Relaxed structures from a DFT study of interstitial H in amorphous InGaZnO4

They can include metastable forms and reference structures, such as a clean host or a free molecule. Learned potentials proposed many of the starting structures, and made any amorphous part.

A periodic cell (Ga24HIn24O96Zn24, charge +1), relaxed in r2SCAN:
169
Lattice="12.9342 0 0 0 12.9342 0 0 0 12.9342" pbc="T T T"
O 1.092 1.4 0.065
O 11.548 8.527 0.123
O 0.431 11.268 0.121
O 12.04 3.223 0.203
O 1.981 4.425 0.237
In 7.74 8.759 0.26
In 10.207 11.813 0.301
O 5.317 11.303 0.463
In 10.218 4.076 0.688
O 8.23 5.241 0.812
Zn 3.827 3.781 0.87
O 10.885 6.062 0.932
O 0.96 7.002 0.885
O 8.818 2.526 0.956
Zn 7.12 3.588 1.086
O 2.686 9.552 1.094
Zn 7.068 11.463 1.313
O 10.98 0.333 1.497
O 4.602 7.528 1.517
Zn 12.153 1.9 1.612
Ga 1.58 10.965 1.567
Zn 2.167 1.315 1.655
O 9.081 8.113 1.844
Ga 10.801 8.834 1.809
In 4.655 9.814 1.798
O 2.746 12.396 1.792
Zn 12.482 6.315 2.013
In 2.516 7.619 2.002
O 6.717 9.552 1.972
Ga 8.805 6.316 2.199
O 10.493 10.606 2.232
O 7.888 12.819 2.239
O 5.633 3.889 2.275
O 3.065 2.807 2.541
In 9.381 1.318 2.712
O 10.742 2.997 2.705
O 0.441 0.949 2.801
In 5.257 5.882 2.799
Zn 11.977 12.221 2.913
O 0.46 10.848 3.018
O 5.218 0.519 3.149
O 3.089 5.881 3.148
O 11.844 7.956 3.083
O 0.026 4.935 3.239
O 7.2 6.607 3.209
Zn 4.919 2.428 3.319
Ga 3.704 12.432 3.359
In 1.896 4.173 3.604
Zn 7.41 8.661 3.567
O 4.162 10.687 3.683
O 9.662 5.771 3.765
O 2.423 8.617 3.805
Ga 6.899 0.004 3.883
O 10.432 12.879 4.146
O 7.833 1.576 4.25
In 11.298 4.225 4.283
In 0.425 9.187 4.318
In 9.661 10.869 4.371
Ga 0.959 1.059 4.534
O 7.527 11.248 4.477
O 2.745 0.393 4.705
O 8.961 8.813 4.785
Zn 7.79 5.605 4.898
O 5.405 5.771 4.935
In 10.644 7.509 4.852
O 5.986 8.949 4.908
O 0.966 2.83 4.972
Zn 2.535 6.731 5.019
Ga 3.489 9.523 5.126
O 11.536 9.704 5.21
O 5.111 2.725 5.312
O 0.683 7.274 5.281
O 12.825 0.094 5.668
O 2.775 4.732 5.668
Ga 6.267 10.703 5.775
O 5.995 12.824 5.792
O 11.02 2.861 5.883
Ga 4.594 4.438 5.89
O 11.165 5.687 5.889
Ga 5.559 7.455 5.893
O 3.757 7.838 6.036
O 1.718 10.029 6.035
In 7.148 2.11 6.126
O 8.053 4.094 6.072
In 10.788 0.666 6.161
In 4.186 0.849 6.223
O 7.27 6.83 6.44
O 4.471 10.546 6.368
O 9.998 11.482 6.478
Zn 1.035 11.855 6.558
Zn 8.397 8.437 6.788
In 1.526 3.355 6.889
Ga 9.655 3.613 6.879
In 12.838 6.354 6.892
Ga 11.108 9.955 7.035
O 9.007 1.786 7.148
O 10.507 8.098 7.051
O 7.256 10.03 7.298
O 2.74 12.5 7.438
O 3.325 2.366 7.54
O 5.315 4.644 7.61
Ga 1.22 9.36 7.741
O 5.93 1.695 7.939
O 12.736 10.67 7.867
Zn 8.645 11.305 7.858
O 0.683 1.8 8.013
O 0.741 4.871 7.996
Ga 3.699 11.014 7.97
O 0.464 7.812 8.234
H 4.503 7.571 8.324
O 5.461 7.693 8.254
Ga 4.819 3.079 8.445
O 9.811 4.745 8.387
In 6.944 5.982 8.395
Zn 10.133 6.666 8.393
O 10.998 0.486 8.492
Zn 2.222 0.945 8.726
O 8.388 7.568 8.767
O 2.684 9.71 8.803
O 10.194 10.265 8.789
Zn 6.08 0.127 9.025
Zn 9.16 1.2 9.014
O 5.168 11.383 8.955
O 7.987 12.589 9.108
In 6.122 9.487 9.19
Ga 12.325 1.589 9.27
In 11.612 11.619 9.57
Zn 0.391 4.459 9.822
O 11.781 3.213 9.894
Ga 10.085 3.957 10.089
Zn 0.025 7.554 10.08
O 4.489 3.313 10.191
O 11.03 7.345 10.213
In 9.457 8.823 10.166
O 0.034 0.101 10.264
O 8.947 2.571 10.283
O 7.055 5.206 10.269
O 2.968 0.732 10.422
O 7.705 9.906 10.403
O 1.484 3.137 10.772
O 0.695 9.158 10.941
In 2.772 9.221 11.011
O 4.866 9.526 10.951
Ga 3.154 2.427 11.087
O 0.425 5.945 11.072
In 7.903 11.822 11.11
O 5.926 12.71 11.158
Zn 5.861 4.14 11.317
O 11.067 10.769 11.456
O 9.983 5.054 11.561
O 2.915 11.233 11.614
Ga 4.749 11.286 11.636
In 1.494 12.729 11.737
O 9.313 0.169 11.811
Zn 7.938 6.032 11.792
O 3.119 7.238 11.872
O 9.094 7.703 11.935
Zn 8.524 1.91 12.052
Ga 10.749 6.811 12.117
Ga 12.515 9.843 12.214
Zn 5.45 1.222 12.332
O 6.686 2.653 12.313
O 6.49 7.412 12.263
Ga 1.682 6.083 12.388
Ga 0.774 3.166 12.484
Ga 4.81 6.886 12.635
O 3.827 2.079 12.778
O 4.89 5.068 12.773
O 8.38 10.744 12.927

A periodic cell (Ga24HIn24O96Zn24, charge +1), relaxed in HSE06:
169
Lattice="12.9342 0 0 0 12.9342 0 0 0 12.9342" pbc="T T T"
O 1.099 1.399 0.062
O 11.541 8.532 0.122
O 0.448 11.254 0.127
O 12.043 3.222 0.225
O 1.973 4.434 0.207
In 7.75 8.761 0.253
In 10.189 11.815 0.29
O 5.299 11.319 0.531
In 10.216 4.065 0.664
O 8.24 5.23 0.799
O 8.823 2.52 0.942
Zn 3.801 3.78 0.853
O 10.87 6.053 0.934
O 0.979 6.986 0.896
Zn 7.125 3.579 1.066
O 2.705 9.549 1.129
Zn 7.076 11.458 1.342
O 10.941 0.32 1.507
O 4.604 7.523 1.526
Zn 12.104 1.899 1.636
Ga 1.584 10.954 1.572
Zn 2.121 1.313 1.682
O 9.079 8.09 1.835
Ga 10.798 8.832 1.811
In 4.671 9.792 1.82
O 2.72 12.402 1.805
Zn 12.483 6.305 2.011
In 2.523 7.616 2.005
O 6.727 9.534 1.96
O 5.624 3.872 2.243
Ga 8.831 6.287 2.188
O 10.467 10.596 2.237
O 7.869 12.797 2.314
O 3.032 2.82 2.539
In 9.351 1.319 2.72
O 10.707 3.002 2.712
In 5.26 5.852 2.75
O 0.403 0.95 2.815
Zn 11.951 12.2 2.906
O 0.45 10.827 3.012
O 3.091 5.876 3.137
O 11.84 7.953 3.08
O 5.197 0.527 3.193
O 0.016 4.918 3.248
O 7.209 6.548 3.192
Zn 4.893 2.443 3.317
Ga 3.7 12.421 3.346
Zn 7.474 8.583 3.495
In 1.889 4.186 3.619
O 4.151 10.678 3.672
O 9.664 5.777 3.778
O 2.43 8.611 3.808
Ga 6.879 0.055 3.95
O 7.842 1.625 4.245
O 10.412 12.856 4.163
In 11.271 4.244 4.278
In 0.43 9.18 4.313
In 9.631 10.875 4.391
Ga 0.94 1.058 4.537
O 7.494 11.306 4.581
O 2.721 0.375 4.683
O 8.971 8.827 4.76
O 6.027 8.889 4.82
Zn 7.804 5.565 4.901
O 5.38 5.748 4.878
In 10.659 7.535 4.86
O 1.026 2.815 4.991
Zn 2.569 6.75 5.009
Ga 3.474 9.54 5.117
O 11.558 9.662 5.232
O 5.069 2.779 5.297
O 0.724 7.293 5.282
O 12.812 0.104 5.68
O 2.751 4.764 5.676
O 6.026 0.15 5.849
Ga 5.569 7.405 5.776
Ga 6.319 10.517 5.761
O 11.014 2.869 5.856
Ga 4.565 4.461 5.89
O 11.216 5.738 5.867
O 3.809 7.862 6.035
O 1.745 10.037 6.038
In 4.145 0.91 6.148
In 7.129 2.093 6.148
O 8.053 4.068 6.089
In 10.78 0.661 6.154
O 4.528 10.574 6.307
O 7.214 6.811 6.452
O 10.003 11.449 6.486
Zn 1.023 11.859 6.566
Zn 8.398 8.376 6.812
In 1.548 3.345 6.903
Ga 9.649 3.571 6.881
In 12.901 6.342 6.867
Ga 11.109 9.937 7.045
O 9.033 1.748 7.124
O 10.451 8.103 7.058
O 7.268 9.964 7.313
O 2.757 12.504 7.398
O 3.362 2.366 7.534
O 5.264 4.696 7.609
Ga 1.231 9.368 7.74
O 12.742 10.663 7.866
Ga 3.728 11.028 7.911
Zn 8.647 11.266 7.87
O 0.717 1.798 8.025
O 0.759 4.863 7.983
O 6.053 1.824 8.068
O 0.452 7.825 8.21
H 4.486 7.628 8.311
O 9.889 4.695 8.372
In 6.843 6.026 8.434
Zn 10.129 6.616 8.373
O 5.438 7.712 8.429
O 11.02 0.476 8.496
Ga 4.835 3.117 8.459
Zn 2.261 0.926 8.712
O 8.389 7.493 8.773
O 2.713 9.73 8.773
O 10.215 10.245 8.812
O 5.192 11.401 8.89
Zn 6.101 0.146 8.969
Zn 9.164 1.184 8.999
O 7.996 12.567 9.107
In 6.088 9.523 9.237
Ga 12.351 1.575 9.27
In 11.612 11.615 9.574
Zn 0.417 4.455 9.817
O 11.815 3.193 9.904
Ga 10.127 3.939 10.085
Zn 0.019 7.569 10.066
In 9.434 8.774 10.126
O 4.423 3.377 10.183
O 11.026 7.342 10.22
O 0.047 0.079 10.256
O 8.995 2.555 10.275
O 7.023 5.21 10.277
O 2.961 0.735 10.428
O 7.723 9.903 10.372
O 1.464 3.118 10.781
O 0.703 9.166 10.939
O 0.469 5.963 11.036
In 2.773 9.251 10.993
O 4.854 9.584 10.984
Ga 3.137 2.432 11.078
In 7.881 11.81 11.102
O 5.917 12.682 11.18
Zn 5.814 4.15 11.32
O 11.097 10.815 11.48
O 10.009 5.043 11.553
O 2.9 11.245 11.64
Ga 4.726 11.31 11.719
In 1.484 12.735 11.74
O 9.266 0.151 11.825
Zn 7.916 6.036 11.788
O 3.12 7.275 11.874
O 9.083 7.7 11.923
Zn 8.521 1.914 12.032
Ga 10.729 6.809 12.117
Ga 12.518 9.847 12.216
Zn 5.456 1.239 12.306
O 6.686 2.666 12.287
O 6.481 7.438 12.27
Ga 1.69 6.099 12.374
Ga 0.767 3.161 12.49
Ga 4.804 6.91 12.632
O 3.836 2.096 12.752
O 4.879 5.099 12.792
O 8.361 10.743 12.923

A periodic cell (Ga24HIn24O96Zn24, charge +1), relaxed in r2SCAN:
169
Lattice="12.9342 0 0 0 12.9342 0 0 0 12.9342" pbc="T T T"
O 1.06 1.416 0.062
O 0.42 11.301 0.095
O 12.014 3.22 0.208
O 11.541 8.578 0.158
O 1.94 4.411 0.3
In 7.794 8.742 0.318
In 10.193 11.815 0.308
O 5.365 11.266 0.396
In 10.22 4.117 0.715
Zn 3.812 3.781 0.883
O 8.238 5.275 0.87
O 10.975 6.064 0.875
O 0.936 7.03 0.884
O 8.821 2.566 0.986
O 2.693 9.546 0.951
Zn 7.104 3.629 1.123
Zn 7.084 11.453 1.31
O 10.983 0.327 1.494
Ga 1.588 10.996 1.514
Zn 2.166 1.327 1.626
Zn 12.172 1.879 1.6
O 4.633 7.526 1.576
In 4.701 9.787 1.711
O 2.762 12.408 1.731
O 9.116 8.095 1.903
Ga 10.832 8.83 1.852
Zn 12.496 6.301 2.029
In 2.533 7.584 1.953
O 6.747 9.541 2.026
O 7.935 12.794 2.231
Ga 8.718 6.337 2.287
O 10.492 10.597 2.287
O 5.662 3.961 2.368
O 3.087 2.793 2.534
In 9.4 1.335 2.718
O 10.783 3.002 2.714
O 0.458 0.919 2.804
Zn 11.972 12.219 2.918
In 5.227 5.918 2.963
O 0.47 10.832 2.951
O 5.256 0.555 3.077
O 3.054 5.845 3.122
O 11.888 7.942 3.129
Zn 4.944 2.455 3.337
O 0.064 4.996 3.314
O 7.154 6.641 3.341
Ga 3.735 12.487 3.288
O 4.174 10.722 3.522
In 1.886 4.112 3.608
O 2.464 8.596 3.734
Zn 7.281 8.693 3.719
Ga 6.918 0.02 3.845
O 9.631 5.784 3.796
O 7.835 1.601 4.21
O 10.44 12.889 4.152
In 11.344 4.182 4.312
In 0.442 9.233 4.298
In 9.657 10.874 4.399
O 7.493 11.218 4.445
Ga 0.977 0.99 4.552
O 2.801 0.421 4.66
In 10.612 7.525 4.865
O 8.893 8.795 4.92
O 0.922 2.78 4.957
Zn 7.87 5.659 4.993
Zn 2.604 6.685 4.95
O 5.758 8.957 5.003
Ga 3.591 9.618 4.964
O 5.081 6.009 5.099
O 11.504 9.671 5.196
O 5.095 2.792 5.317
O 0.888 7.503 5.612
O 12.854 0.031 5.685
O 2.695 4.723 5.665
O 6.035 12.92 5.741
O 11.243 5.7 5.78
Ga 6.267 10.795 5.798
O 11.01 2.839 5.922
Ga 4.527 4.475 5.947
O 1.78 10.098 5.886
In 7.122 2.108 6.097
O 8.053 4.079 6.054
In 10.825 0.64 6.184
In 4.171 0.87 6.232
Ga 5.414 7.569 6.224
O 3.504 8.013 6.16
O 4.441 10.777 6.225
O 7.218 6.825 6.463
O 9.994 11.477 6.467
Zn 0.929 11.711 6.708
Zn 8.293 8.447 6.844
In 1.411 3.384 6.878
Ga 9.623 3.579 6.903
In 12.666 6.478 7.018
Ga 1.848 8.59 7.046
O 10.82 7.98 7.125
Ga 11.179 9.93 7.064
O 8.945 1.783 7.159
O 7.209 10.091 7.292
O 3.253 2.403 7.516
O 2.686 12.503 7.468
O 5.278 4.638 7.645
O 5.821 1.645 7.903
O 12.635 10.759 7.892
Ga 3.711 11.056 7.884
Zn 8.647 11.316 7.851
O 0.611 1.828 8.025
O 0.563 4.865 7.975
O 5.402 7.77 8.18
O 0.769 7.768 8.263
Ga 4.764 3.064 8.441
O 9.86 4.732 8.389
O 10.944 0.527 8.496
In 6.805 6.115 8.459
Zn 10.127 6.659 8.479
H 3.669 8.759 8.519
O 2.956 9.434 8.483
Zn 2.165 0.984 8.701
O 8.437 7.626 8.734
O 10.128 10.246 8.761
Zn 6.052 0.114 9.032
Zn 9.107 1.214 9.024
O 5.117 11.356 8.984
O 7.958 12.584 9.113
In 6.075 9.436 9.226
Ga 12.269 1.614 9.296
In 11.595 11.626 9.515
Zn 0.36 4.501 9.824
O 11.769 3.22 9.993
Zn 0.142 7.654 10.04
Ga 10.067 3.957 10.106
O 4.52 3.273 10.206
O 11.108 7.412 10.229
In 9.474 8.874 10.199
O 12.895 0.137 10.294
O 8.91 2.583 10.305
O 7.047 5.265 10.285
O 2.919 0.771 10.396
O 7.656 9.892 10.427
O 1.5 3.215 10.788
O 4.786 9.51 11.003
Ga 3.143 2.446 11.091
O 0.423 5.993 11.071
O 0.773 9.16 11.066
In 7.886 11.813 11.112
O 5.916 12.745 11.136
Zn 5.906 4.117 11.297
O 11.035 10.765 11.416
O 9.94 5.091 11.552
In 2.762 9.213 11.602
O 2.916 11.308 11.609
Ga 4.748 11.314 11.559
In 1.459 12.766 11.704
O 9.269 0.17 11.843
Zn 7.988 6.042 11.805
O 9.131 7.724 11.941
Zn 8.524 1.922 12.09
Ga 10.807 6.836 12.097
O 3.149 7.162 12.062
Ga 12.48 9.874 12.206
Zn 5.438 1.243 12.335
O 6.526 7.399 12.331
O 6.688 2.659 12.362
Ga 1.64 6.045 12.419
Ga 0.74 3.176 12.474
Ga 4.878 6.802 12.72
O 3.801 2.072 12.785
O 4.934 4.994 12.791
O 8.399 10.723 12.933

A periodic cell (Ga24HIn24O96Zn24, charge +1), relaxed in HSE06:
169
Lattice="12.9342 0 0 0 12.9342 0 0 0 12.9342" pbc="T T T"
O 8.393 10.724 0.001
O 1.069 1.401 0.069
O 0.448 11.28 0.098
O 12.009 3.205 0.219
O 11.537 8.58 0.16
O 1.926 4.41 0.269
In 7.806 8.745 0.319
In 10.186 11.826 0.284
O 5.371 11.243 0.429
In 10.216 4.109 0.688
Zn 3.782 3.773 0.873
O 8.257 5.263 0.87
O 10.987 6.045 0.859
O 0.954 7.005 0.894
O 8.825 2.562 0.966
O 2.713 9.536 0.963
Zn 7.105 3.625 1.109
Zn 7.102 11.445 1.343
O 10.941 0.32 1.502
Ga 1.599 10.983 1.518
Zn 12.117 1.886 1.634
O 4.639 7.515 1.603
Zn 2.121 1.318 1.665
In 4.718 9.762 1.723
O 2.747 12.408 1.745
In 2.543 7.574 1.948
O 9.118 8.061 1.881
Ga 10.82 8.833 1.852
Zn 12.497 6.295 2.032
O 6.758 9.523 2.026
Ga 8.738 6.307 2.291
O 10.472 10.593 2.29
O 7.899 12.793 2.298
O 5.661 3.955 2.361
O 3.051 2.808 2.538
In 9.364 1.342 2.72
O 10.74 3.019 2.722
O 0.419 0.922 2.82
O 0.463 10.825 2.94
Zn 11.942 12.202 2.905
In 5.229 5.892 2.962
O 5.231 0.566 3.109
O 3.057 5.838 3.12
O 11.882 7.947 3.122
Zn 4.916 2.474 3.341
O 0.046 4.98 3.337
O 7.166 6.577 3.337
Ga 3.737 12.47 3.28
O 4.158 10.699 3.505
In 1.876 4.121 3.636
O 2.439 8.6 3.711
Zn 7.321 8.606 3.662
O 9.646 5.797 3.824
Ga 6.888 0.077 3.915
O 7.84 1.652 4.214
O 10.416 12.883 4.165
In 11.277 4.241 4.298
In 0.433 9.23 4.274
In 9.612 10.895 4.392
O 7.462 11.296 4.532
O 2.778 0.388 4.642
Ga 0.96 0.975 4.555
O 8.906 8.847 4.811
Zn 2.657 6.704 4.93
In 10.617 7.591 4.875
Ga 3.533 9.644 4.949
O 1.008 2.748 4.985
Zn 7.871 5.647 5.024
O 5.821 8.896 4.973
O 5.07 6.029 5.095
O 11.544 9.646 5.222
O 5.065 2.853 5.31
O 0.931 7.498 5.591
O 12.831 0.048 5.702
O 2.684 4.746 5.678
O 6.03 0.2 5.779
O 11.275 5.795 5.794
Ga 6.315 10.581 5.775
O 11.016 2.89 5.892
O 1.778 10.11 5.864
Ga 4.513 4.506 5.959
In 7.118 2.116 6.123
O 8.055 4.071 6.093
O 3.522 8.054 6.132
In 10.807 0.652 6.175
In 4.142 0.924 6.157
Ga 5.434 7.563 6.223
O 4.503 10.781 6.158
O 7.232 6.827 6.49
O 9.979 11.458 6.466
Zn 0.898 11.71 6.72
In 1.481 3.327 6.894
Ga 9.632 3.563 6.911
Zn 8.4 8.394 6.88
In 12.81 6.36 6.953
Ga 1.83 8.602 7.019
O 8.998 1.759 7.126
O 10.486 8.097 7.094
Ga 11.131 9.958 7.066
O 7.253 10.008 7.3
O 2.694 12.482 7.425
O 3.318 2.367 7.522
O 5.242 4.686 7.658
Ga 3.748 11.056 7.809
O 12.6 10.758 7.897
Zn 8.634 11.296 7.863
O 0.665 1.81 8.049
O 5.971 1.763 8.022
O 0.688 4.832 7.981
O 0.66 7.806 8.189
O 5.384 7.789 8.174
O 9.921 4.717 8.378
O 2.965 9.44 8.415
O 10.972 0.531 8.498
Ga 4.806 3.091 8.46
In 6.761 6.134 8.492
Zn 10.113 6.651 8.47
H 3.674 8.764 8.452
Zn 2.211 0.926 8.701
O 8.393 7.541 8.837
O 10.117 10.275 8.824
O 5.152 11.353 8.899
Zn 6.065 0.121 8.993
Zn 9.118 1.205 9.007
O 7.966 12.578 9.117
In 6.06 9.442 9.234
Ga 12.303 1.604 9.298
In 11.591 11.635 9.529
Zn 0.401 4.481 9.83
O 11.798 3.217 9.972
Zn 0.134 7.668 10.014
Ga 10.104 3.953 10.098
O 4.452 3.328 10.2
O 11.101 7.419 10.23
In 9.436 8.843 10.178
O 12.913 0.122 10.294
O 8.957 2.578 10.29
O 6.994 5.267 10.302
O 2.926 0.754 10.412
O 7.641 9.89 10.423
O 1.475 3.165 10.802
O 0.494 6.011 11.015
O 4.761 9.537 10.983
Ga 3.128 2.435 11.087
O 0.781 9.147 11.075
In 7.868 11.802 11.105
O 5.903 12.714 11.142
Zn 5.851 4.117 11.309
O 9.95 5.091 11.538
O 11.074 10.819 11.455
In 2.758 9.222 11.626
Ga 4.74 11.311 11.61
O 2.914 11.308 11.651
In 1.458 12.761 11.715
O 9.225 0.157 11.848
Zn 7.977 6.053 11.784
O 9.124 7.73 11.939
Zn 8.518 1.931 12.064
Ga 10.788 6.844 12.099
O 3.16 7.181 12.088
Ga 12.487 9.872 12.212
Zn 5.441 1.244 12.314
O 6.683 2.661 12.344
Ga 1.65 6.05 12.404
O 6.522 7.418 12.355
Ga 0.733 3.152 12.488
Ga 4.884 6.807 12.739
O 3.811 2.082 12.766
O 4.923 5.007 12.82

A periodic cell (Ga24HIn24O96Zn24, charge +1), relaxed in r2SCAN:
169
Lattice="12.9342 0 0 0 12.9342 0 0 0 12.9342" pbc="T T T"
O 1.103 1.397 0.066
O 11.57 8.497 0.135
O 0.409 11.243 0.124
O 12.038 3.199 0.191
O 2.005 4.377 0.198
In 7.75 8.719 0.271
In 10.157 11.8 0.31
O 5.35 11.355 0.357
In 10.224 4.07 0.685
O 8.233 5.237 0.826
O 8.822 2.523 0.937
Zn 3.85 3.778 0.897
O 10.898 6.047 0.947
O 0.98 6.949 0.921
O 2.656 9.521 0.999
Zn 7.111 3.589 1.08
Zn 7.072 11.432 1.287
O 10.983 0.327 1.466
O 4.595 7.505 1.517
Zn 2.188 1.311 1.645
Zn 12.167 1.892 1.619
In 4.658 9.8 1.561
Ga 1.575 10.934 1.557
O 9.1 8.098 1.844
Ga 10.82 8.818 1.819
O 2.743 12.372 1.752
O 6.703 9.53 1.934
In 2.514 7.63 2.029
Zn 12.485 6.302 2.053
Ga 8.802 6.312 2.219
O 10.493 10.597 2.218
O 7.92 12.799 2.173
O 5.64 3.927 2.299
O 3.066 2.808 2.549
In 9.393 1.323 2.676
O 10.748 2.999 2.703
O 0.448 0.902 2.784
In 5.255 5.909 2.889
Zn 11.971 12.188 2.875
O 0.461 10.817 3.011
O 5.248 0.558 3.104
O 11.864 7.96 3.104
O 0.024 4.884 3.246
O 3.085 5.88 3.173
O 7.199 6.619 3.231
Zn 4.921 2.453 3.323
Ga 3.762 12.425 3.278
O 4.411 10.724 3.448
In 1.892 4.144 3.64
Zn 7.349 8.671 3.585
O 2.52 8.788 3.743
Ga 6.919 0.004 3.801
O 9.669 5.785 3.784
O 10.411 12.865 4.104
O 7.851 1.557 4.215
In 11.262 4.258 4.287
In 9.644 10.869 4.347
In 0.486 9.199 4.368
O 7.497 11.244 4.421
Ga 0.987 0.952 4.513
O 2.794 0.343 4.645
O 8.944 8.848 4.736
Ga 3.993 9.426 4.782
Zn 7.794 5.633 4.931
In 10.637 7.553 4.868
O 5.894 8.918 4.943
O 1.029 2.724 4.982
O 5.344 5.85 5.038
Zn 2.637 6.672 5.027
O 0.782 7.21 5.171
O 11.575 9.709 5.239
O 5.101 2.717 5.314
O 12.762 0.071 5.636
O 2.775 4.686 5.69
Ga 6.285 10.832 5.803
O 6.026 12.856 5.784
O 11.024 2.883 5.881
Ga 4.609 4.433 5.925
O 11.225 5.756 5.894
O 8.069 4.05 6.005
O 3.7 7.939 5.978
In 10.729 0.689 6.097
In 7.138 2.092 6.09
In 4.175 0.822 6.194
Ga 5.529 7.489 6.191
H 2.293 8.972 6.237
O 4.402 10.664 6.17
O 1.634 9.711 6.264
O 7.347 6.823 6.428
O 9.969 11.505 6.46
In 0.026 6.363 6.838
Zn 8.389 8.444 6.801
In 1.519 3.27 6.892
Ga 9.637 3.604 6.878
O 10.441 8.162 7.039
Ga 11.074 10.008 7.036
O 9 1.768 7.118
Zn 0.752 12.423 7.15
O 7.254 10.055 7.233
O 2.709 12.511 7.455
O 3.331 2.342 7.568
O 5.354 4.6 7.627
Ga 3.628 10.939 7.829
O 5.922 1.656 7.915
Zn 8.624 11.29 7.863
O 0.723 1.566 7.996
O 0.745 4.814 7.961
Ga 1.03 9.469 8.028
O 12.674 10.841 7.966
O 5.503 7.677 8.126
Zn 10.146 6.659 8.339
O 0.3 7.84 8.259
O 9.858 4.729 8.37
O 10.993 0.513 8.502
Ga 4.857 3.053 8.463
In 6.878 6.076 8.457
Zn 2.405 0.985 8.805
O 8.432 7.537 8.789
O 10.168 10.276 8.799
O 5.121 11.307 8.814
Zn 6.051 0.046 8.948
O 2.612 9.793 8.873
Zn 9.132 1.211 8.994
In 6.042 9.386 9.14
O 7.976 12.594 9.086
Ga 12.344 1.573 9.301
In 11.452 11.689 9.678
Zn 0.435 4.463 9.812
O 11.825 3.218 9.858
Ga 10.117 3.961 10.078
Zn 12.929 7.498 10.122
O 4.503 3.259 10.21
O 11.012 7.331 10.246
In 9.428 8.802 10.166
O 12.911 0.097 10.333
O 8.992 2.565 10.286
O 7.081 5.173 10.278
O 7.661 9.896 10.307
O 3 0.714 10.523
O 1.49 3.085 10.741
O 0.679 9.145 10.909
O 4.852 9.529 10.947
In 2.77 9.194 11.04
O 0.458 5.908 11.085
In 7.854 11.785 11.076
O 5.893 12.715 11.051
Ga 3.168 2.43 11.159
Zn 5.888 4.103 11.308
O 11.024 10.726 11.498
Ga 4.717 11.311 11.538
O 10.005 5.033 11.569
O 2.891 11.214 11.625
O 9.293 0.124 11.765
Zn 7.937 6.011 11.796
In 1.472 12.703 11.762
O 3.122 7.215 11.893
O 9.084 7.682 11.945
Zn 8.536 1.884 12.039
Ga 10.741 6.801 12.135
Ga 12.507 9.818 12.207
Zn 5.456 1.181 12.315
O 6.695 2.613 12.32
O 6.479 7.396 12.257
Ga 1.703 6.057 12.411
Ga 0.763 3.148 12.459
Ga 4.814 6.837 12.642
O 4.895 5.023 12.748
O 3.855 2.057 12.833
O 8.36 10.707 12.883
